Relaxed structures: I4/m Ti5Te4(110) on Fm-3m TiN(100)

4 cells of Ti5Te4(110) on 12 of TiN(100), with [1-13] along [011]; the film is strained by +1.7% and −1.5% in the plane and +0.1% along its normal. The learned potential PET-MAD placed the film on the substrate, for up to three pairs of terminations. DFT then relaxed up to 6 Å on each side of the interface, with the rest of the substrate held and the rest of the film rigid, and the same atoms of each slab alone.

The interface (72 N, 32 Te and 112 Ti atoms), relaxed in r2SCAN+rVV10:
216
Lattice="8.9787 0 0 0 11.9716 0 0 0 38.4" pbc="T T F"
N 0.001 0 6.622
N 2.994 0 6.622
N 5.987 0 6.622
N 0.001 2.993 6.622
N 2.994 2.993 6.622
N 5.987 2.993 6.622
N 0.001 5.985 6.622
N 2.994 5.985 6.622
N 5.987 5.985 6.622
N 0.001 8.978 6.622
N 2.994 8.978 6.622
N 5.987 8.978 6.622
Ti 1.496 1.494 6.804
Ti 4.489 1.494 6.804
Ti 7.482 1.494 6.804
Ti 1.496 4.487 6.804
Ti 4.489 4.487 6.804
Ti 7.482 4.487 6.804
Ti 1.496 7.48 6.804
Ti 4.489 7.48 6.804
Ti 7.482 7.48 6.804
Ti 1.496 10.473 6.804
Ti 4.489 10.473 6.804
Ti 7.482 10.473 6.804
N 1.496 1.495 8.785
N 4.489 1.495 8.785
N 7.482 1.495 8.785
Ti 2.991 2.991 8.805
Ti 5.984 2.991 8.805
Ti 8.976 2.991 8.805
N 1.496 4.488 8.785
N 4.489 4.488 8.785
N 7.482 4.488 8.785
Ti 2.991 5.984 8.805
Ti 5.984 5.984 8.805
Ti 8.976 5.984 8.805
N 1.496 7.48 8.785
N 4.489 7.48 8.785
N 7.482 7.48 8.785
Ti 2.991 8.977 8.805
Ti 5.984 8.977 8.805
Ti 8.976 8.977 8.805
N 1.496 10.473 8.785
N 4.489 10.473 8.785
N 7.482 10.473 8.785
Ti 2.991 11.97 8.805
Ti 5.984 11.97 8.805
Ti 8.976 11.97 8.805
Ti 1.494 1.496 10.885
Ti 4.487 1.496 10.885
Ti 7.48 1.496 10.885
N -0.001 2.992 10.915
N 2.992 2.992 10.915
N 5.985 2.992 10.915
Ti 1.494 4.489 10.885
Ti 4.487 4.489 10.885
Ti 7.48 4.489 10.885
N -0.001 5.984 10.915
N 2.992 5.984 10.915
N 5.985 5.984 10.915
Ti 1.494 7.482 10.885
Ti 4.487 7.482 10.885
Ti 7.48 7.482 10.885
N -0.001 8.977 10.915
N 2.992 8.977 10.915
N 5.985 8.977 10.915
Ti 1.494 10.475 10.885
Ti 4.487 10.475 10.885
Ti 7.48 10.475 10.885
N -0.001 11.97 10.915
N 2.992 11.97 10.915
N 5.985 11.97 10.915
Ti 0 0 13.025
Ti 2.988 0.008 13.033
Ti 5.981 0.004 13.038
N 1.494 1.501 12.98
N 4.485 1.499 12.995
N 7.479 1.502 12.99
Ti 2.995 2.997 13.025
Ti 5.976 3.004 13.037
Ti 8.978 2.994 13.026
N 1.491 4.497 12.981
N 4.489 4.495 12.986
N 7.48 4.495 13.017
Ti 2.994 5.984 13.026
Ti 5.981 5.993 13.035
Ti 8.97 6 13.033
N 1.493 7.487 13.015
N 4.482 7.49 12.982
N 7.481 7.487 12.989
Ti 2.986 8.986 13.036
Ti 5.989 8.98 13.033
Ti 8.972 8.985 13.031
N 1.495 10.479 12.989
N 4.485 10.479 13.016
N 7.476 10.481 12.982
N 2.99 0.016 15.142
N 5.973 0.011 15.148
N 8.972 0.01 15.118
Ti 1.492 1.514 15.081
Ti 4.519 1.5 15.112
Ti 7.448 1.516 15.105
N 3 3.005 15.124
N 8.973 2.999 15.114
Ti 1.471 4.505 15.085
Ti 4.499 4.501 15.093
N 2.989 5.992 15.128
N 5.991 5.997 15.148
N 8.971 6 15.146
Ti 4.474 7.498 15.078
Ti 7.479 7.49 15.096
N 2.983 8.991 15.145
N 5.974 8.992 15.14
N 8.971 8.994 15.14
Ti 1.509 10.476 15.099
Ti 7.459 10.497 15.083
N 5.987 3.007 15.159
Ti 7.503 4.494 15.169
Ti 1.494 7.491 15.168
Ti 4.461 10.49 15.173
Ti 8.975 0.007 17.099
Ti 0.037 2.948 17.14
Ti 3.008 3.014 17.109
N 1.496 4.479 17.103
Ti 3.019 5.937 17.144
Ti 5.966 6.03 17.142
N 4.493 7.476 17.122
Ti 5.989 8.964 17.138
Ti 8.934 9.046 17.14
Ti 5.978 0.008 17.189
Ti 2.944 0.076 17.158
N 1.512 1.517 17.203
N 7.461 1.488 17.187
Ti 5.973 3.036 17.189
N 4.493 4.51 17.244
Ti 8.96 6.037 17.175
N 7.459 7.52 17.225
Ti 2.972 8.982 17.174
N 1.467 10.512 17.201
N 7.493 10.489 17.174
N 4.492 1.534 17.268
N 1.483 7.5 17.424
N 4.418 10.489 17.422
N 7.528 4.511 17.458
Ti 1.542 7.51 19.54
Ti 8.08 4.537 19.586
Ti 3.975 10.498 19.594
Te 8.82 1.88 19.921
Te 1.978 4.816 19.911
Te 4.265 7.76 19.945
Te 6.626 10.803 19.959
Ti 6.066 1.557 20.174
Te 3.378 1.147 20.536
Te 7.933 7.212 20.54
Te 1.264 10.15 20.504
Te 5.575 4.282 20.607
Ti 1.524 2.847 21.819
Ti 5.991 8.818 21.821
Ti 8.331 11.806 21.788
Ti 3.677 5.873 21.874
Ti 7.555 2.828 22.224
Ti 0.773 5.749 22.227
Ti 3.069 8.766 22.238
Ti 5.306 11.753 22.229
Ti 4.638 2.631 22.613
Ti 6.909 5.665 22.641
Ti 0.208 8.618 22.616
Ti 2.412 11.591 22.626
Te 0.482 1.282 23.823
Te 7.233 10.266 23.811
Te 2.722 4.263 23.856
Te 4.979 7.277 23.855
Ti 6.775 1.003 24.423
Ti 0.041 3.996 24.423
Ti 2.286 6.989 24.423
Ti 4.53 9.982 24.423
Te 4.035 0.747 24.624
Te 6.28 3.74 24.624
Te 8.525 6.733 24.624
Te 1.791 9.726 24.624
Te 7.671 0.301 26.957
Te 0.937 3.294 26.957
Te 3.182 6.286 26.957
Te 5.427 9.279 26.957
Ti 4.931 0.048 27.157
Ti 7.176 3.041 27.157
Ti 0.442 6.034 27.157
Ti 2.687 9.026 27.157
Te 4.471 2.773 27.774
Te 6.715 5.766 27.774
Te 8.96 8.759 27.774
Te 2.226 11.752 27.774
Ti 0.315 1.41 28.944
Ti 2.559 4.403 28.944
Ti 4.804 7.396 28.944
Ti 7.049 10.389 28.944
Ti 6.388 1.295 29.319
Ti 8.633 4.288 29.319
Ti 1.899 7.281 29.319
Ti 4.143 10.274 29.319
Ti 3.479 1.173 29.833
Ti 5.723 4.166 29.833
Ti 7.968 7.159 29.833
Ti 1.234 10.151 29.833
Te 1.578 2.798 31.016
Te 3.822 5.791 31.016
Te 6.067 8.784 31.016
Te 8.312 11.777 31.016
Ti 7.839 2.535 31.275
Ti 1.105 5.528 31.275
Ti 3.349 8.521 31.275
Ti 5.594 11.514 31.275
Te 5.157 2.238 31.806
Te 7.402 5.231 31.806
Te 0.668 8.223 31.806
Te 2.912 11.216 31.806

The strained slab of I4/m Ti5Te4(110) alone (32 Te and 40 Ti atoms), relaxed in r2SCAN+rVV10:
72
Lattice="8.9787 0 0 0 11.9716 0 0 0 25.6" pbc="T T F"
Te 8.758 1.911 6.799
Te 2.023 4.905 6.799
Te 4.269 7.897 6.799
Te 6.512 10.891 6.799
Ti 6.083 1.611 7.359
Ti 8.326 4.603 7.359
Ti 1.593 7.597 7.359
Ti 3.837 10.588 7.359
Te 3.377 1.338 7.569
Te 5.621 4.332 7.57
Te 7.866 7.324 7.569
Te 1.131 10.318 7.57
Ti 1.501 2.938 8.754
Ti 3.745 5.931 8.754
Ti 5.991 8.924 8.754
Ti 8.235 11.916 8.754
Ti 7.529 2.858 9.274
Ti 0.795 5.851 9.274
Ti 3.04 8.844 9.274
Ti 5.284 11.836 9.274
Ti 4.609 2.751 9.64
Ti 6.854 5.745 9.64
Ti 0.12 8.737 9.64
Ti 2.365 11.73 9.64
Te 0.463 1.375 10.801
Te 2.707 4.368 10.801
Te 4.952 7.361 10.801
Te 7.197 10.354 10.801
Ti 6.751 1.1 11.431
Ti 0.017 4.093 11.431
Ti 2.261 7.086 11.431
Ti 4.506 10.079 11.431
Te 4.011 0.844 11.631
Te 6.256 3.837 11.631
Te 8.5 6.829 11.631
Te 1.766 9.822 11.631
Te 7.647 0.397 13.964
Te 0.913 3.39 13.964
Te 3.158 6.383 13.964
Te 5.402 9.376 13.964
Ti 4.907 0.144 14.165
Ti 7.151 3.137 14.165
Ti 0.417 6.13 14.165
Ti 2.662 9.123 14.165
Te 4.446 2.87 14.781
Te 6.691 5.863 14.781
Te 8.936 8.856 14.781
Te 2.202 11.849 14.781
Ti 0.29 1.507 15.951
Ti 2.535 4.5 15.951
Ti 4.78 7.493 15.951
Ti 7.024 10.486 15.951
Ti 6.363 1.392 16.326
Ti 8.608 4.385 16.326
Ti 1.874 7.378 16.326
Ti 4.119 10.371 16.326
Ti 3.454 1.269 16.84
Ti 5.699 4.262 16.84
Ti 7.944 7.255 16.84
Ti 1.21 10.248 16.84
Te 1.553 2.895 18.023
Te 3.798 5.888 18.023
Te 6.043 8.88 18.023
Te 8.287 11.873 18.023
Ti 7.814 2.632 18.282
Ti 1.08 5.625 18.282
Ti 3.325 8.618 18.282
Ti 5.569 11.611 18.282
Te 5.133 2.334 18.813
Te 7.377 5.327 18.813
Te 0.643 8.32 18.813
Te 2.888 11.313 18.813
